Relaxed surfaces of Sc3AlO6 (R-3)

Miller indices refer to the conventional cell with roughly a = 8.7 Å, c = 10.1 Å. A slab's termination, or an adsorbate's site, needn't be the most stable one. Unless it was free, the lattice is the bulk crystal's, which may come from another functional.

A (11-23) slab with H added as an adsorbate (12 Al, 1 H, 72 O and 36 Sc atoms, net moment 1 μB), relaxed in r2SCAN with the first 73 atoms held:
121
Lattice="12.0751 0 0 0.2036 13.6798 0 0 0 22.88" pbc="T T F"
O 1.384 11.834 6.153
O 4.678 12.816 6.469
O 9.233 10.247 6.604
Al 3.132 12.049 6.596
O 3.37 10.322 6.691
O 5.863 8.465 6.785
O 11.923 8.501 6.76
O 5.284 4.628 6.932
O 11.355 4.592 6.987
O 3.961 2.508 7.15
O 3.342 6.51 7.105
O 9.397 6.453 7.105
Sc 7.47 9.645 7.118
Sc 1.379 9.756 7.063
O 10.015 2.422 7.186
Sc 3.262 4.506 7.244
Sc 9.335 4.44 7.254
Sc 5.422 6.616 7.367
Sc 11.463 6.635 7.363
Al 11.74 2.911 7.608
Al 5.68 2.981 7.598
O 7.541 3.396 7.733
Sc 0.483 12.736 7.696
Sc 6.187 12.876 7.719
O 1.521 3.386 7.764
O 0.272 1.135 7.852
Sc 8.391 1.425 7.919
Sc 2.446 1.496 7.906
Sc 10.422 9.524 7.91
O 6.204 1.238 7.983
O 8.311 13.078 7.983
Sc 4.47 9.456 8.057
O 2.498 12.997 8.065
O 12.224 10.748 8.335
O 6.217 10.778 8.287
O 8.426 8.718 8.571
O 2.405 8.816 8.581
O 7.022 6.296 8.693
O 0.979 6.355 8.691
Al 8.853 6.904 8.84
Al 2.782 6.985 8.834
O 4.617 7.537 9.097
O 10.654 7.551 9.078
O 9.263 5.033 9.247
O 3.195 5.081 9.24
O 11.582 3.177 9.419
O 5.499 3.261 9.401
O 11.38 12.866 9.526
Sc 7.256 4.409 9.615
Sc 1.193 4.456 9.607
O 5.352 12.902 9.632
O 3.147 1.236 9.719
O 9.188 1.18 9.714
Sc 9.23 12.642 9.749
O 10.057 10.631 9.783
O 4.056 10.659 9.808
Sc 3.263 12.649 9.934
Sc 11.345 1.19 9.999
Sc 5.305 1.279 9.996
Al 5.834 11.111 10.19
Al 11.871 11.111 10.19
Sc 6.16 7.263 10.384
Sc 0.119 7.353 10.381
Sc 8.405 9.573 10.446
Sc 2.438 9.58 10.631
O 1.611 11.591 10.597
O 7.612 11.563 10.572
O 8.317 7.306 10.661
O 2.276 7.362 10.666
O 6.315 9.32 10.748
Sc 4.208 4.133 10.765
Sc 10.271 4.086 10.773
O 0.288 9.356 10.854
O 5.959 5.282 10.982
O 11.956 5.363 10.964
O 2.199 3.492 11.129
O 8.273 3.455 11.135
O 0.811 0.962 11.307
O 6.853 1.004 11.283
Al 8.683 1.56 11.544
Al 2.634 1.606 11.565
O 4.44 2.218 11.696
O 10.494 2.184 11.688
O 9.276 13.407 11.801
O 3.203 13.424 11.871
O 5.503 11.472 12.037
O 11.547 11.501 12.036
O 9.251 9.248 12.274
Sc 7.226 12.752 12.302
O 5.224 7.308 12.431
O 3.294 9.159 12.394
Sc 1.186 12.771 12.368
Sc 3.074 7.137 12.464
Sc 8.988 7.075 12.493
O 11.198 7.406 12.538
O 3.911 5.129 12.64
O 9.93 5.171 12.613
Sc 11.225 9.468 12.665
Al 5.764 5.567 12.785
Al 11.789 5.636 12.775
Sc 5.49 9.392 12.773
Sc 6.048 1.911 13.018
Sc 12.072 1.932 13.03
Sc 8.19 4.045 13.125
Sc 2.126 4.113 13.111
O 7.488 6.02 13.224
O 1.445 6.113 13.197
O 8.123 2.031 13.275
O 2.05 2.086 13.275
Sc 4.328 12.459 13.332
Sc 10.29 12.455 13.314
O 6.167 3.901 13.436
O 0.093 3.952 13.401
O 5.625 0.039 13.594
O 11.627 0.038 13.604
O 8.319 11.859 13.67
Al 8.604 10.14 13.769
O 7.143 9.242 13.86
O 2.321 12.034 13.913
O 10.347 10.395 14.221
H 2.05 11.499 14.659

A (11-23) slab with H added as an adsorbate (12 Al, 1 H, 72 O and 36 Sc atoms, net moment 1 μB), relaxed in r2SCAN with the first 73 atoms held:
121
Lattice="12.0751 0 0 0.2036 13.6798 0 0 0 22.88" pbc="T T F"
O 1.384 11.834 6.153
O 4.678 12.816 6.469
O 9.233 10.247 6.604
Al 3.132 12.049 6.596
O 3.37 10.322 6.691
O 5.863 8.465 6.785
O 11.923 8.501 6.76
O 5.284 4.628 6.932
O 11.355 4.592 6.987
O 3.961 2.508 7.15
O 3.342 6.51 7.105
O 9.397 6.453 7.105
Sc 7.47 9.645 7.118
Sc 1.379 9.756 7.063
O 10.015 2.422 7.186
Sc 3.262 4.506 7.244
Sc 9.335 4.44 7.254
Sc 5.422 6.616 7.367
Sc 11.463 6.635 7.363
Al 11.74 2.911 7.608
Al 5.68 2.981 7.598
O 7.541 3.396 7.733
Sc 0.483 12.736 7.696
Sc 6.187 12.876 7.719
O 1.521 3.386 7.764
O 0.272 1.135 7.852
Sc 8.391 1.425 7.919
Sc 2.446 1.496 7.906
Sc 10.422 9.524 7.91
O 6.204 1.238 7.983
O 8.311 13.078 7.983
Sc 4.47 9.456 8.057
O 2.498 12.997 8.065
O 12.224 10.748 8.335
O 6.217 10.778 8.287
O 8.426 8.718 8.571
O 2.405 8.816 8.581
O 7.022 6.296 8.693
O 0.979 6.355 8.691
Al 8.853 6.904 8.84
Al 2.782 6.985 8.834
O 4.617 7.537 9.097
O 10.654 7.551 9.078
O 9.263 5.033 9.247
O 3.195 5.081 9.24
O 11.582 3.177 9.419
O 5.499 3.261 9.401
O 11.38 12.866 9.526
Sc 7.256 4.409 9.615
Sc 1.193 4.456 9.607
O 5.352 12.902 9.632
O 3.147 1.236 9.719
O 9.188 1.18 9.714
Sc 9.23 12.642 9.749
O 10.057 10.631 9.783
O 4.056 10.659 9.808
Sc 3.263 12.649 9.934
Sc 11.345 1.19 9.999
Sc 5.305 1.279 9.996
Al 5.834 11.111 10.19
Al 11.871 11.111 10.19
Sc 6.16 7.263 10.384
Sc 0.119 7.353 10.381
Sc 8.405 9.573 10.446
Sc 2.438 9.58 10.631
O 1.611 11.591 10.597
O 7.612 11.563 10.572
O 8.317 7.306 10.661
O 2.276 7.362 10.666
O 6.315 9.32 10.748
Sc 4.208 4.133 10.765
Sc 10.271 4.086 10.773
O 0.288 9.356 10.854
O 5.956 5.286 10.982
O 11.956 5.363 10.963
O 2.198 3.491 11.129
O 8.273 3.457 11.135
O 0.813 0.959 11.303
O 6.854 1.005 11.282
Al 8.684 1.561 11.546
Al 2.632 1.606 11.562
O 4.441 2.222 11.694
O 10.495 2.181 11.689
O 9.281 13.409 11.805
O 3.209 13.438 11.876
O 5.503 11.472 12.032
O 11.539 11.496 12.027
O 9.248 9.245 12.276
Sc 7.232 12.757 12.304
O 5.207 7.316 12.431
O 3.241 9.173 12.438
Sc 1.2 12.726 12.37
Sc 3.059 7.132 12.474
Sc 8.991 7.074 12.491
O 11.199 7.404 12.536
O 3.906 5.131 12.639
O 9.929 5.17 12.615
Sc 11.225 9.468 12.671
Al 5.758 5.572 12.785
Al 11.787 5.631 12.775
Sc 5.497 9.395 12.781
Sc 6.045 1.912 13.018
Sc 12.079 1.914 13.022
Sc 8.186 4.047 13.126
Sc 2.123 4.105 13.113
O 7.482 6.027 13.218
O 1.44 6.108 13.203
O 8.121 2.034 13.275
O 2.056 2.081 13.278
Sc 4.327 12.448 13.317
Sc 10.302 12.452 13.32
O 0.094 3.943 13.39
O 6.163 3.905 13.434
O 5.623 0.039 13.591
O 11.662 0.017 13.608
H 2.516 10.744 13.666
O 2.343 11.699 13.726
O 8.322 11.864 13.671
Al 8.603 10.145 13.769
O 7.139 9.253 13.869
O 10.344 10.397 14.218

A (11-23) slab (12 Al, 72 O and 36 Sc atoms), relaxed in HSE06+D4 with the first 73 atoms held:
120
Lattice="12.0751 0 0 0.2036 13.6798 0 0 0 22.88" pbc="T T F"
O 1.384 11.834 6.153
O 4.678 12.816 6.469
O 9.233 10.247 6.604
Al 3.132 12.049 6.596
O 3.37 10.322 6.691
O 5.863 8.465 6.785
O 11.923 8.501 6.76
O 5.284 4.628 6.932
O 11.355 4.592 6.987
O 3.961 2.508 7.15
O 3.342 6.51 7.105
O 9.397 6.453 7.105
Sc 7.47 9.645 7.118
Sc 1.379 9.756 7.063
O 10.015 2.422 7.186
Sc 3.262 4.506 7.244
Sc 9.335 4.44 7.254
Sc 5.422 6.616 7.367
Sc 11.463 6.635 7.363
Al 11.74 2.911 7.608
Al 5.68 2.981 7.598
O 7.541 3.396 7.733
Sc 0.483 12.736 7.696
Sc 6.187 12.876 7.719
O 1.521 3.386 7.764
O 0.272 1.135 7.852
Sc 8.391 1.425 7.919
Sc 2.446 1.496 7.906
Sc 10.422 9.524 7.91
O 6.204 1.238 7.983
O 8.311 13.078 7.983
Sc 4.47 9.456 8.057
O 2.498 12.997 8.065
O 12.224 10.748 8.335
O 6.217 10.778 8.287
O 8.426 8.718 8.571
O 2.405 8.816 8.581
O 7.022 6.296 8.693
O 0.979 6.355 8.691
Al 8.853 6.904 8.84
Al 2.782 6.985 8.834
O 4.617 7.537 9.097
O 10.654 7.551 9.078
O 9.263 5.033 9.247
O 3.195 5.081 9.24
O 11.582 3.177 9.419
O 5.499 3.261 9.401
O 11.38 12.866 9.526
Sc 7.256 4.409 9.615
Sc 1.193 4.456 9.607
O 5.352 12.902 9.632
O 3.147 1.236 9.719
O 9.188 1.18 9.714
Sc 9.23 12.642 9.749
O 10.057 10.631 9.783
O 4.056 10.659 9.808
Sc 3.263 12.649 9.934
Sc 11.345 1.19 9.999
Sc 5.305 1.279 9.996
Al 5.834 11.111 10.19
Al 11.871 11.111 10.19
Sc 6.16 7.263 10.384
Sc 0.119 7.353 10.381
Sc 8.405 9.573 10.446
Sc 2.438 9.58 10.631
O 1.611 11.591 10.597
O 7.612 11.563 10.572
O 8.317 7.306 10.661
O 2.276 7.362 10.666
O 6.315 9.32 10.748
Sc 4.208 4.133 10.765
Sc 10.271 4.086 10.773
O 0.288 9.356 10.854
O 11.953 5.367 10.94
O 5.961 5.285 10.959
O 2.209 3.511 11.111
O 8.277 3.464 11.119
O 0.81 0.992 11.283
O 6.847 1.006 11.265
Al 2.611 1.64 11.518
Al 8.682 1.559 11.524
O 4.446 2.246 11.672
O 10.488 2.187 11.673
O 9.256 13.407 11.778
O 3.235 13.507 11.789
O 11.52 11.472 12.03
O 5.448 11.445 12.082
O 9.171 9.211 12.295
Sc 7.197 12.769 12.294
Sc 9.027 7.037 12.45
Sc 3.081 7.111 12.439
O 5.259 7.302 12.377
O 3.365 9.13 12.377
Sc 1.248 12.699 12.446
O 11.189 7.406 12.497
O 3.918 5.148 12.622
O 9.94 5.155 12.594
Sc 5.477 9.348 12.637
Sc 11.175 9.487 12.648
Al 11.802 5.629 12.743
Al 5.786 5.562 12.754
Sc 6.048 1.927 12.981
Sc 12.08 1.905 12.984
Sc 8.193 4.04 13.098
Sc 2.121 4.104 13.088
O 8.118 2.043 13.245
O 2.063 2.099 13.244
O 7.507 6.028 13.195
O 1.451 6.113 13.161
Sc 4.198 12.588 13.23
O 0.11 3.946 13.348
Sc 10.287 12.467 13.28
O 6.18 3.912 13.405
O 11.614 0.041 13.575
O 5.602 0.081 13.552
O 8.306 11.9 13.644
Al 8.534 10.177 13.748
O 2.447 11.981 13.739
O 6.987 9.419 13.874
O 10.281 10.391 14.185

A (11-23) slab with H added as an adsorbate (12 Al, 1 H, 72 O and 36 Sc atoms, net moment 1 μB), relaxed in HSE06+D4 with the first 73 atoms held:
121
Lattice="12.0751 0 0 0.2036 13.6798 0 0 0 22.88" pbc="T T F"
O 1.384 11.834 6.153
O 4.678 12.816 6.469
O 9.233 10.247 6.604
Al 3.132 12.049 6.596
O 3.37 10.322 6.691
O 5.863 8.465 6.785
O 11.923 8.501 6.76
O 5.284 4.628 6.932
O 11.355 4.592 6.987
O 3.961 2.508 7.15
O 3.342 6.51 7.105
O 9.397 6.453 7.105
Sc 7.47 9.645 7.118
Sc 1.379 9.756 7.063
O 10.015 2.422 7.186
Sc 3.262 4.506 7.244
Sc 9.335 4.44 7.254
Sc 5.422 6.616 7.367
Sc 11.463 6.635 7.363
Al 11.74 2.911 7.608
Al 5.68 2.981 7.598
O 7.541 3.396 7.733
Sc 0.483 12.736 7.696
Sc 6.187 12.876 7.719
O 1.521 3.386 7.764
O 0.272 1.135 7.852
Sc 8.391 1.425 7.919
Sc 2.446 1.496 7.906
Sc 10.422 9.524 7.91
O 6.204 1.238 7.983
O 8.311 13.078 7.983
Sc 4.47 9.456 8.057
O 2.498 12.997 8.065
O 12.224 10.748 8.335
O 6.217 10.778 8.287
O 8.426 8.718 8.571
O 2.405 8.816 8.581
O 7.022 6.296 8.693
O 0.979 6.355 8.691
Al 8.853 6.904 8.84
Al 2.782 6.985 8.834
O 4.617 7.537 9.097
O 10.654 7.551 9.078
O 9.263 5.033 9.247
O 3.195 5.081 9.24
O 11.582 3.177 9.419
O 5.499 3.261 9.401
O 11.38 12.866 9.526
Sc 7.256 4.409 9.615
Sc 1.193 4.456 9.607
O 5.352 12.902 9.632
O 3.147 1.236 9.719
O 9.188 1.18 9.714
Sc 9.23 12.642 9.749
O 10.057 10.631 9.783
O 4.056 10.659 9.808
Sc 3.263 12.649 9.934
Sc 11.345 1.19 9.999
Sc 5.305 1.279 9.996
Al 5.834 11.111 10.19
Al 11.871 11.111 10.19
Sc 6.16 7.263 10.384
Sc 0.119 7.353 10.381
Sc 8.405 9.573 10.446
Sc 2.438 9.58 10.631
O 1.611 11.591 10.597
O 7.612 11.563 10.572
O 8.317 7.306 10.661
O 2.276 7.362 10.666
O 6.315 9.32 10.748
Sc 4.208 4.133 10.765
Sc 10.271 4.086 10.773
O 0.288 9.356 10.854
O 11.952 5.364 10.942
O 5.953 5.285 10.959
O 2.207 3.494 11.108
O 8.281 3.457 11.114
O 0.81 0.961 11.286
O 6.853 1.008 11.263
Al 2.635 1.609 11.542
Al 8.683 1.562 11.523
O 4.443 2.219 11.679
O 10.498 2.184 11.67
O 9.269 13.408 11.779
O 3.195 13.428 11.851
O 5.5 11.471 12.026
O 11.547 11.498 12.02
O 9.248 9.23 12.255
Sc 1.182 12.773 12.338
Sc 7.225 12.758 12.274
Sc 3.082 7.131 12.442
O 5.226 7.306 12.406
O 3.301 9.144 12.372
Sc 9 7.062 12.466
O 11.197 7.403 12.506
O 3.909 5.131 12.616
O 9.931 5.167 12.591
Sc 11.211 9.469 12.63
Al 11.793 5.633 12.745
Sc 5.485 9.396 12.745
Al 5.769 5.568 12.755
Sc 6.053 1.914 12.984
Sc 12.075 1.93 12.994
Sc 8.184 4.048 13.088
Sc 2.119 4.115 13.073
O 8.122 2.043 13.245
O 2.046 2.097 13.243
O 7.494 6.015 13.186
O 1.447 6.105 13.162
Sc 4.329 12.468 13.3
Sc 10.288 12.455 13.278
O 0.097 3.947 13.353
O 6.169 3.9 13.389
O 5.623 0.046 13.544
O 11.622 0.04 13.553
O 8.328 11.863 13.624
Al 8.595 10.147 13.732
O 7.131 9.266 13.822
O 2.33 12.025 13.858
O 10.339 10.398 14.177
H 2.118 11.415 14.561
